Relaxed structures: Ba2Pt8As

In Ba2Pt8As, one Ba atom in 6 was replaced by K, Sr or La. All runs used one cell of 33 atoms, in which the atoms and the lattice relaxed.

Ba2Pt8As (Cm), relaxed in HSE06:
{"group": "Cm", "cell": {"a": 5.582, "b": 18.218, "c": 4.262, "beta": 90.01}, "sites": [["As", "2a", 0.2797, 0, 0.4988], ["Ba", "4b", 0.4973, 0.3768, 0.0001], ["Pt", "2a", 0.002, 0.5, 0.9992], ["Pt", "2a", 0.3531, 0.5, 0.5006], ["Pt", "4b", 0.001, 0.3873, 0.5003], ["Pt", "4b", 0.2502, 0.2506, 0.5001], ["Pt", "4b", 0.4978, 0.2026, 0.0002]]}

K substituting for Ba in Ba2Pt8As (Cm), 1 in 6, relaxed in r2SCAN:
33
Lattice="-4.2508 -0.0075 -5.5879 -8.5017 0.0083 5.5879 -4.2515 9.1208 2.8066" pbc="T T T"
As -6.396 0.019 -4.07
Pt -8.502 -0.004 -2.77
Pt -4.259 0.015 -2.783
Pt -6.372 2.065 -2.776
Pt -10.62 4.546 -1.386
Pt -6.385 4.544 -1.379
Pt -6.368 0.009 -0.857
Pt -2.135 0.008 -0.863
Pt -10.631 0.008 -0.848
Ba -8.481 2.235 -0.008
K -4.251 2.192 0.017
Pt -8.509 5.435 0.01
Pt -4.247 5.382 0.005
Pt -6.363 7.041 0.015
Pt -10.629 7.067 0.009
Pt -14.865 4.568 1.415
Pt -10.64 4.57 1.418
Pt -6.378 4.566 1.408
As -10.626 0.004 1.541
As -6.353 0.019 1.525
Pt -10.636 2.07 2.81
Pt -6.374 2.073 2.805
Pt -12.754 3.675 2.844
Pt -8.505 3.689 2.796
Pt -4.248 3.678 2.759
Ba -12.749 6.889 2.8
Ba -8.503 6.903 2.79
Ba -4.255 6.89 2.791
Pt -10.627 4.55 4.212
Ba -8.524 2.247 5.597
Pt -8.499 5.447 5.581
Pt -10.639 7.06 5.603
Pt -12.742 9.124 5.613

K substituting for Ba in Ba2Pt8As (Cm), 1 in 6, relaxed in PBEsol:
33
Lattice="-4.2321 -0.0069 -5.5449 -8.464 0.0074 5.5447 -4.2324 9.0023 2.7839" pbc="T T T"
As -6.367 0.019 -4.062
Pt -4.239 0.01 -2.753
Pt -6.343 2.045 -2.748
Pt -10.573 4.491 -1.37
Pt -6.358 4.489 -1.364
Pt -10.584 0.005 -0.875
Pt -6.345 0.003 -0.884
Pt -2.121 0.003 -0.889
Ba -8.446 2.2 -0.003
K -4.231 2.154 0.02
Pt -4.229 5.307 0.012
Pt -8.47 5.359 0.016
Pt -6.334 6.945 0.021
Pt -10.581 6.967 0.014
Pt -12.697 8.997 0.046
Pt -14.798 4.507 1.41
Pt -10.593 4.509 1.411
Pt -6.351 4.506 1.404
As -10.579 0.004 1.502
As -6.326 0.019 1.488
Pt -4.229 3.64 2.746
Pt -8.454 0.004 2.793
Pt -10.586 2.05 2.793
Pt -6.347 2.053 2.792
Pt -12.697 3.637 2.825
Pt -8.467 3.65 2.78
Ba -12.694 6.805 2.784
Ba -8.465 6.82 2.774
Ba -4.235 6.806 2.776
Pt -10.578 4.496 4.184
Pt -8.462 5.37 5.544
Ba -8.483 2.211 5.558
Pt -10.593 6.962 5.565

K substituting for Ba in Ba2Pt8As (Cm), 1 in 6, relaxed in HSE06:
33
Lattice="-4.2479 -0.0074 -5.5771 -8.4944 0.0081 5.5761 -4.2477 9.0942 2.8004" pbc="T T T"
As -6.387 0.018 -4.035
Pt -4.254 0.007 -2.784
Pt -6.368 2.044 -2.773
Pt -6.378 4.538 -1.386
Pt -10.621 0.009 -0.817
Pt -6.368 0.001 -0.823
Pt -2.126 0.002 -0.829
Ba -8.472 2.244 -0.018
K -4.247 2.192 0.008
Pt -8.503 5.416 0.001
Pt -4.244 5.367 -0.003
Pt -6.359 7.038 0.013
Pt -10.62 7.06 0.007
Pt -12.744 9.089 0.03
Pt -14.855 4.556 1.404
Pt -10.631 4.554 1.405
Pt -6.372 4.555 1.397
As -6.352 0.017 1.547
As -10.618 0.005 1.559
Pt -8.485 0.006 2.795
Pt -10.626 2.049 2.799
Pt -6.369 2.053 2.8
Pt -12.743 3.668 2.823
Pt -8.497 3.682 2.782
Pt -4.245 3.674 2.753
Ba -12.74 6.853 2.784
Ba -8.495 6.868 2.775
Ba -4.25 6.856 2.776
Pt -10.618 4.544 4.194
Pt -6.365 4.544 4.185
Ba -8.518 2.256 5.575
Pt -8.491 5.428 5.562
Pt -10.63 7.055 5.591

Sr substituting for Ba in Ba2Pt8As (Cm), 1 in 6, relaxed in r2SCAN:
33
Lattice="-4.2636 -0.0028 -5.5831 -8.5265 0.0028 5.5826 -4.2632 9.1083 2.7958" pbc="T T T"
Pt -6.387 4.545 -4.176
As -6.406 0.01 -4.062
Pt -8.52 0.016 -2.78
Pt -4.268 0.022 -2.769
Pt -6.394 2.063 -2.78
Pt -10.656 4.536 -1.393
Pt -6.4 4.518 -1.379
Pt -2.176 0.044 -0.851
Pt -6.355 0.047 -0.847
Ba -12.788 2.226 0.002
Ba -8.529 2.224 -0.008
Sr -4.264 2.259 0.001
Pt -8.532 5.42 -0.005
Pt -4.263 5.391 -0.001
Pt -6.391 7.031 0.011
Pt -10.66 7.051 0.009
Pt -6.399 4.546 1.396
Pt -10.664 4.567 1.415
As -6.376 0.004 1.529
Pt -14.925 9.105 1.943
Pt -10.666 2.065 2.814
Pt -6.389 2.064 2.786
Pt -12.791 3.672 2.823
Pt -8.529 3.681 2.789
Pt -4.262 3.676 2.761
Ba -12.779 6.882 2.788
Ba -8.527 6.884 2.783
Ba -4.274 6.883 2.782
Pt -10.657 4.519 4.213
As -14.92 9.104 4.335
Pt -8.523 5.425 5.579
Pt -10.663 7.036 5.59
Pt -12.785 9.104 5.601

Sr substituting for Ba in Ba2Pt8As (Cm), 1 in 6, relaxed in PBEsol:
33
Lattice="-4.2428 -0.0013 -5.541 -8.4843 0.0013 5.54 -4.2421 8.9902 2.7721" pbc="T T T"
As -6.374 0.009 -4.057
Pt -6.355 4.487 -4.141
Pt -6.363 2.043 -2.756
Pt -8.479 0.015 -2.749
Pt -4.247 0.02 -2.741
Pt -10.603 4.483 -1.376
Pt -6.369 4.467 -1.365
Pt -6.334 0.034 -0.874
Pt -2.156 0.031 -0.878
Ba -12.725 2.192 0.005
Ba -8.486 2.191 -0.004
Sr -4.242 2.218 0.002
Pt -12.724 5.347 0.002
Pt -8.489 5.345 0.002
Pt -4.242 5.318 0.005
Pt -6.359 6.938 0.018
Pt -10.606 6.955 0.015
Pt -10.611 4.505 1.407
Pt -6.368 4.487 1.391
As -6.348 0.003 1.491
Pt -14.85 8.988 1.892
Pt -4.242 3.637 2.748
Pt -10.611 2.045 2.795
Pt -6.359 2.042 2.772
Pt -12.727 3.633 2.802
Pt -8.486 3.64 2.773
Ba -12.719 6.797 2.772
Ba -8.484 6.801 2.767
Ba -4.249 6.799 2.767
Pt -10.604 4.467 4.184
As -14.846 8.987 4.272
Pt -10.61 6.939 5.552
Pt -12.724 8.987 5.567

Sr substituting for Ba in Ba2Pt8As (Cm), 1 in 6, relaxed in HSE06:
33
Lattice="-4.2621 -0.002 -5.5701 -8.5224 0.0022 5.5688 -4.2613 9.0775 2.7878" pbc="T T T"
Pt -6.385 4.53 -4.174
As -6.4 0.009 -4.028
Pt -8.516 0.013 -2.778
Pt -4.265 0.018 -2.767
Pt -6.392 2.043 -2.775
Pt -6.396 4.507 -1.385
Pt -6.355 0.044 -0.816
Pt -2.174 0.042 -0.821
Ba -8.524 2.231 -0.017
Sr -4.262 2.266 -0.008
Pt -8.528 5.397 -0.014
Pt -4.261 5.374 -0.01
Pt -10.655 7.039 0.005
Pt -6.39 7.021 0.009
Pt -10.659 4.549 1.403
Pt -6.396 4.53 1.385
As -6.375 0.003 1.55
Pt -14.918 9.076 1.966
Pt -10.66 2.045 2.804
Pt -6.388 2.045 2.781
Pt -12.785 3.664 2.805
Pt -8.525 3.673 2.773
Pt -4.26 3.668 2.751
Ba -12.774 6.844 2.771
Ba -8.523 6.848 2.766
Ba -4.272 6.846 2.766
Pt -10.652 4.507 4.194
Pt -6.391 4.528 4.172
As -14.912 9.073 4.346
Ba -8.521 2.235 5.562
Pt -8.52 5.402 5.557
Pt -10.657 7.025 5.574
Pt -12.779 9.073 5.581

La substituting for Ba in Ba2Pt8As (Cm), 1 in 6, relaxed in r2SCAN:
33
Lattice="-4.2735 0.0025 -5.5841 -8.546 -0.0035 5.5833 -4.2722 9.0863 2.7871" pbc="T T T"
Pt -6.394 4.529 -4.183
As -6.423 0.003 -4.058
Pt -8.535 0.029 -2.785
Pt -4.277 0.025 -2.771
Pt -6.414 2.057 -2.791
Pt -6.424 4.492 -1.383
Pt -6.314 0.103 -0.83
Pt -2.231 0.094 -0.84
Ba -12.8 2.211 -0.002
Ba -8.564 2.213 -0.012
La -4.272 2.338 -0.016
Pt -12.811 5.402 -0.003
Pt -8.554 5.403 -0.015
Pt -4.275 5.374 -0.008
Pt -10.683 7.032 0.012
Pt -6.412 7.013 0.006
Pt -6.422 4.523 1.386
Pt -10.685 4.554 1.414
Pt -14.959 9.068 1.928
Pt -4.275 3.655 2.738
Pt -10.683 2.054 2.809
Pt -6.406 2.051 2.779
Pt -12.817 3.652 2.832
Pt -8.547 3.667 2.784
Ba -12.794 6.869 2.778
Ba -8.545 6.861 2.78
Ba -4.298 6.869 2.773
Pt -10.672 4.484 4.218
Pt -6.406 4.518 4.184
As -14.953 9.069 4.319
As -10.665 9.078 4.329
Pt -10.681 7.003 5.584
Pt -12.823 9.074 5.591

La substituting for Ba in Ba2Pt8As (Cm), 1 in 6, relaxed in PBEsol:
33
Lattice="-4.249 0.0049 -5.5419 -8.4962 -0.0056 5.5404 -4.2476 8.971 2.7618" pbc="T T T"
As -6.384 0.003 -4.055
Pt -6.36 4.472 -4.15
Pt -8.486 0.03 -2.754
Pt -6.377 2.038 -2.77
Pt -4.252 0.029 -2.741
Pt -6.386 4.443 -1.368
Pt -10.617 4.472 -1.384
Pt -6.296 0.083 -0.86
Pt -2.202 0.072 -0.867
Ba -12.728 2.179 0
Ba -8.512 2.182 -0.008
La -4.247 2.291 -0.017
Pt -12.738 5.331 0
Pt -8.503 5.333 -0.008
Pt -4.251 5.304 -0.003
Pt -10.621 6.942 0.019
Pt -6.374 6.925 0.014
Pt -10.623 4.495 1.406
Pt -6.383 4.463 1.379
Pt -14.87 8.959 1.877
Pt -4.25 3.617 2.727
Pt -10.621 2.034 2.791
Pt -6.368 2.029 2.762
Pt -12.744 3.614 2.807
Pt -8.496 3.626 2.768
Ba -12.725 6.785 2.761
Ba -8.496 6.779 2.764
Ba -4.267 6.786 2.758
Pt -10.612 4.433 4.188
As -14.865 8.956 4.256
As -10.607 8.961 4.262
Pt -10.62 6.911 5.545
Pt -12.75 8.96 5.56

La substituting for Ba in Ba2Pt8As (Cm), 1 in 6, relaxed in HSE06:
33
Lattice="-4.2746 0.0034 -5.5657 -8.5475 -0.005 5.5645 -4.2726 9.0555 2.7759" pbc="T T T"
Pt -6.398 4.51 -4.177
As -6.423 0.002 -4.021
Pt -8.539 0.026 -2.781
Pt -4.278 0.024 -2.766
Pt -6.413 2.039 -2.778
Pt -6.423 4.479 -1.386
Pt -6.317 0.101 -0.802
Pt -2.23 0.095 -0.811
Ba -12.803 2.216 -0.011
Ba -8.565 2.216 -0.019
La -4.274 2.353 -0.027
Pt -8.554 5.378 -0.024
Pt -4.276 5.358 -0.016
Pt -10.684 7.016 0.008
Pt -6.417 6.999 0.004
Pt -10.686 4.536 1.401
Pt -6.421 4.502 1.374
Pt -14.962 9.04 1.947
Pt -4.274 3.645 2.724
Pt -10.686 2.035 2.8
Pt -6.408 2.033 2.772
Pt -12.82 3.645 2.811
Pt -8.548 3.66 2.767
Ba -12.797 6.833 2.757
Ba -8.546 6.826 2.759
Ba -4.298 6.834 2.755
Pt -10.675 4.469 4.195
Pt -6.407 4.506 4.161
As -14.955 9.038 4.327
As -10.669 9.045 4.336
Pt -8.54 5.375 5.552
Pt -10.682 6.988 5.562
Pt -12.823 9.043 5.564
